Relaxed structures from a DFT study of the aqueous equilibrium [Ni(NH2OH)(H2O)5]²⁺ + NH2OH ⇌ [Ni(NH2OH)2(H2O)4]²⁺ + H2O; ligand, in any protonation state: hydroxylamine

They can include metastable forms and fragments. Learned potentials proposed many of the starting structures.

A dissolved species (14 H, 2 N, 1 Ni and 6 O atoms, charge +2, triplet), relaxed in B3LYP-D4 in a continuum of water:
23
pbc="F F F"
Ni -0.372 0.092 -0.203
N 0.286 -1.344 1.169
O 0.526 -0.73 2.424
H 1.156 -1.796 0.862
H -0.414 -2.084 1.301
N 1.453 1.108 -0.069
O 2.504 0.302 -0.573
H 1.676 1.355 0.902
H 1.427 1.979 -0.611
O 0.379 -0.967 -1.858
O -2.235 -0.895 -0.369
O -1.18 1.517 -1.537
O -1.109 1.272 1.379
H 0.737 -1.431 3.067
H 3.32 0.833 -0.566
H 0.171 -1.915 -1.872
H 1.352 -0.908 -1.822
H -2.751 -0.577 -1.128
H -2.19 -1.859 -0.478
H -1.087 2.437 -1.242
H -0.777 1.489 -2.421
H -0.792 0.853 2.201
H -2.078 1.267 1.442

A dissolved species (14 H, 2 N, 1 Ni and 6 O atoms, charge +2, triplet), relaxed in B3LYP-D4 in a continuum of water:
23
pbc="F F F"
Ni 0.088 0.04 -0.114
N -0.241 1.999 -0.782
O -0.395 2.903 0.298
H -1.08 2.057 -1.37
H 0.557 2.307 -1.35
N 0.402 -1.924 0.553
O -0.825 -2.619 0.694
H 0.879 -1.924 1.462
H 0.992 -2.45 -0.102
O 2.144 0.238 -0.563
O -0.244 -0.596 -2.099
O 0.504 0.799 1.807
O -1.973 -0.174 0.273
H -0.417 3.808 -0.061
H -0.639 -3.489 1.092
H 2.496 -0.421 -1.184
H 2.717 0.184 0.219
H 0.349 -1.299 -2.413
H -1.142 -0.941 -2.239
H 0.262 1.745 1.776
H -0.034 0.414 2.517
H -2.09 -1.078 0.622
H -2.309 0.42 0.964

A dissolved species (14 H, 2 N, 1 Ni and 6 O atoms, charge +2, triplet), relaxed in B3LYP-D4 in a continuum of water:
23
pbc="F F F"
Ni 0.124 0.192 0.303
N 0.198 -0.302 -1.73
O 1.547 -0.523 -2.107
H -0.181 0.454 -2.313
H -0.337 -1.151 -1.946
N -1.568 -0.992 0.638
O -2.614 -0.584 -0.227
H -1.891 -0.893 1.607
H -1.385 -1.989 0.474
O -1.185 1.813 -0.008
O 1.494 -1.351 0.749
O 0.161 0.697 2.353
O 1.759 1.481 -0.05
H 1.56 -0.737 -3.057
H -3.411 -1.096 0.001
H -0.914 2.424 -0.711
H -2.045 1.449 -0.29
H 1.121 -2.163 1.128
H 1.966 -1.634 -0.053
H 1.028 0.588 2.777
H -0.093 1.619 2.521
H 2.31 1.127 -0.77
H 2.356 1.574 0.71

A dissolved species (14 H, 2 N, 1 Ni and 6 O atoms, charge +2, triplet), relaxed in B3LYP-D4 in a continuum of water:
23
pbc="F F F"
Ni -0.449 -0.148 -0.025
N -0.012 -0.017 -2.054
O 0.699 1.178 -2.333
H 0.553 -0.809 -2.384
H -0.883 -0.011 -2.597
N 1.951 -0.096 1.817
O 1.62 -0.35 0.451
H 0.225 -0.261 2.346
H 2.745 -0.703 2.042
O -0.36 1.936 0.107
O -0.628 -2.229 -0.198
O -2.503 0.003 -0.395
O -0.72 -0.332 2.036
H 0.779 1.262 -3.301
H 2.271 0.876 1.88
H 2.279 0.067 -0.134
H 0.157 2.27 0.859
H 0.104 2.248 -0.692
H -0.897 -2.644 0.639
H 0.201 -2.671 -0.443
H -3.021 -0.759 -0.086
H -2.915 0.778 0.021
H -1.195 0.41 2.444

A dissolved species (10 H, 2 N, 1 Ni and 4 O atoms, charge +2, singlet), relaxed in B3LYP-D4 in a continuum of water:
17
pbc="F F F"
Ni -0.189 -0.402 0.08
N 1.274 0.642 -0.565
O 2.052 -0.034 -1.524
H 0.927 1.518 -0.98
H 1.869 0.895 0.238
N -0.995 1.116 0.907
O -0.303 2.328 0.751
H -1.946 1.218 0.524
H -1.084 0.906 1.912
O -1.687 -1.403 0.766
O 0.576 -1.998 -0.628
H -1.46 -2.298 1.075
H -0.042 -2.586 -1.098
H 1.31 -1.79 -1.241
H -2.411 -1.518 0.123
H 2.931 0.389 -1.545
H -0.822 3.019 1.204

A dissolved species (10 H, 2 N, 1 Ni and 4 O atoms, charge +2, singlet), relaxed in B3LYP-D4 in a continuum of water:
17
pbc="F F F"
Ni -0.248 0.004 -0.394
N 0.541 0.938 1.074
O 0.421 2.336 0.964
H 0.109 0.639 1.959
H 1.538 0.685 1.117
N -0.096 -1.664 0.519
O 0.743 -1.644 1.646
H -1.043 -1.951 0.807
H 0.256 -2.369 -0.145
O -1.063 -0.99 -1.828
O -0.494 1.624 -1.372
H -0.16 1.615 -2.286
H -1.71 -0.479 -2.348
H -0.432 -1.356 -2.475
H 0.653 -2.507 2.093
H -0.079 2.383 -0.914
H 1.064 2.736 1.58

A dissolved species (10 H, 2 N, 1 Ni and 4 O atoms, charge +2, singlet), relaxed in B3LYP-D4 in a continuum of water:
17
pbc="F F F"
Ni -0.175 -0.447 0.071
N 1.253 0.554 -0.708
O 1.832 -0.102 -1.812
H 0.929 1.483 -1.009
H 1.972 0.698 0.017
N -0.914 1.122 0.866
O -0.002 2.186 0.983
H -1.719 1.427 0.299
H -1.263 0.879 1.804
O -1.609 -1.512 0.794
O 0.561 -2.067 -0.62
H -2.512 -1.265 0.524
H -0.097 -2.725 -0.904
H 1.168 -1.905 -1.37
H -1.63 -1.594 1.765
H 2.711 0.294 -1.963
H -0.507 2.973 1.262

A dissolved species (10 H, 2 N, 1 Ni and 4 O atoms, charge +2, singlet), relaxed in B3LYP-D4 in a continuum of water:
17
pbc="F F F"
Ni -0.013 -0.037 0.007
N 0.652 -0.532 -1.738
O -0.381 -0.919 -2.615
H 1.152 0.273 -2.143
H 1.319 -1.311 -1.657
N -0.664 0.468 1.753
O 0.145 -0.047 2.787
H -1.625 0.126 1.891
H -0.681 1.496 1.82
O -1.764 0.193 -0.692
O 1.721 -0.353 0.714
H -2.127 1.097 -0.649
H 1.684 -0.262 1.691
H 2.419 0.254 0.402
H -0.035 0.47 3.594
H -0.041 -0.85 -3.527
H -1.76 -0.067 -1.639

A dissolved species (10 H, 2 N, 1 Ni and 4 O atoms, charge +2, singlet), relaxed in B3LYP-D4 in a continuum of water:
17
pbc="F F F"
Ni 0.051 0.194 -0.111
N 0.969 0.095 1.586
O 0.658 -1.088 2.288
H 1.987 0.136 1.446
H 0.697 0.909 2.157
N -0.854 0.242 -1.803
O -1.092 -1.029 -2.37
H -1.757 0.737 -1.732
H -0.299 0.743 -2.507
O 1.42 1.401 -0.681
O -1.282 -1.017 0.504
H 0.876 -0.947 3.228
H -1.419 -1.585 -1.637
H 2.064 1.005 -1.296
H 1.115 2.224 -1.104
H -2.155 -0.617 0.674
H -0.981 -1.405 1.356

A dissolved species (10 H, 2 N, 1 Ni and 4 O atoms, charge +2, singlet), relaxed in B3LYP-D4 in a continuum of water:
17
pbc="F F F"
Ni -0.312 0.322 0.22
N -0.717 -0.957 1.588
O -0.505 -2.31 1.276
H -1.706 -0.851 1.853
H -0.155 -0.743 2.423
N 1.106 -1.011 -1.75
O -0.016 -1.098 -0.936
H 1.194 -0.062 -2.158
H 1.011 -1.69 -2.522
O 0.141 1.568 -1.179
O -0.754 1.703 1.475
H -0.19 -2.277 0.338
H 1.973 -1.228 -1.231
H 0.524 2.415 -0.887
H -0.603 1.797 -1.765
H -0.091 1.84 2.178
H -0.9 2.58 1.077

A dissolved species (10 H, 2 N, 1 Ni and 4 O atoms, charge +2, singlet), relaxed in B3LYP-D4 in a continuum of water:
17
pbc="F F F"
Ni 0.348 -0.113 0.192
N -0.267 1.69 0.288
O -0.991 2.139 -0.829
H -0.855 1.777 1.131
H 0.556 2.296 0.418
N -0.734 -0.485 -1.329
O -1.142 -1.826 -1.48
H -1.56 0.129 -1.37
H -0.182 -0.286 -2.175
O 1.409 0.302 1.755
O 1.086 -1.877 0.113
H -1.357 3.016 -0.609
H -1.819 -1.984 -0.795
H 2.367 0.341 1.579
H 1.302 -0.33 2.489
H 1.335 -2.274 0.966
H 0.505 -2.516 -0.344

A dissolved species with 12 outer waters (38 H, 2 N, 1 Ni and 18 O atoms, charge +2, triplet), relaxed in B3LYP-D4 in a continuum of water:
59
pbc="F F F"
Ni -0.149 -0.35 1.09
N -0.215 -1.065 -0.875
O 0.801 -2.009 -1.182
H -0.155 -0.302 -1.558
H -1.12 -1.528 -1.009
N -1.808 -1.492 1.692
O -2.508 -2.136 0.639
H -2.473 -0.896 2.198
H -1.496 -2.217 2.347
O -1.418 1.257 0.581
O 1.103 -1.959 1.656
O -0.08 0.33 3.102
O 1.534 0.875 0.662
H 0.617 -2.328 -2.119
H -3.349 -2.52 1.034
H -0.96 1.869 -0.043
H -2.237 0.956 0.12
H 1.717 -1.681 2.376
H 1.646 -2.226 0.897
H 0.767 0.03 3.513
H -0.078 1.297 3.165
H 2.088 0.495 -0.068
H 2.177 1.042 1.39
O 2.894 -0.213 -1.43
H 2.507 0.385 -2.114
H 2.3 -0.997 -1.411
O 5.077 0.216 0.211
H 5.544 -0.623 0.348
H 4.348 0.008 -0.419
O 0.527 5.438 -0.733
H -0.044 5.802 -0.038
H 1.419 5.739 -0.496
O 0.28 -2.636 -3.683
H 0.023 -1.737 -4.019
H -0.508 -3.19 -3.796
O -0.276 -0.103 -4.482
H 0.331 0.502 -3.987
H -1.17 0.189 -4.249
O -5.945 -0.512 0.925
H -6.736 -0.558 0.367
H -5.224 -0.209 0.326
O -3.645 0.081 -0.546
H -3.259 -0.798 -0.32
H -3.708 0.099 -1.514
O 3.691 1.116 2.352
H 4.294 0.808 1.624
H 4.052 1.954 2.677
O 1.493 1.483 -3.101
H 1.964 2.115 -3.665
H 1.05 2.024 -2.396
O 0.322 2.702 -0.974
H 0.914 2.276 -0.315
H 0.416 3.677 -0.853
O 2.341 -0.74 3.741
H 2.974 -0.076 3.368
H 2.727 -1.072 4.565
O -4.807 -2.876 1.709
H -5.239 -3.634 1.287
H -5.332 -2.082 1.431
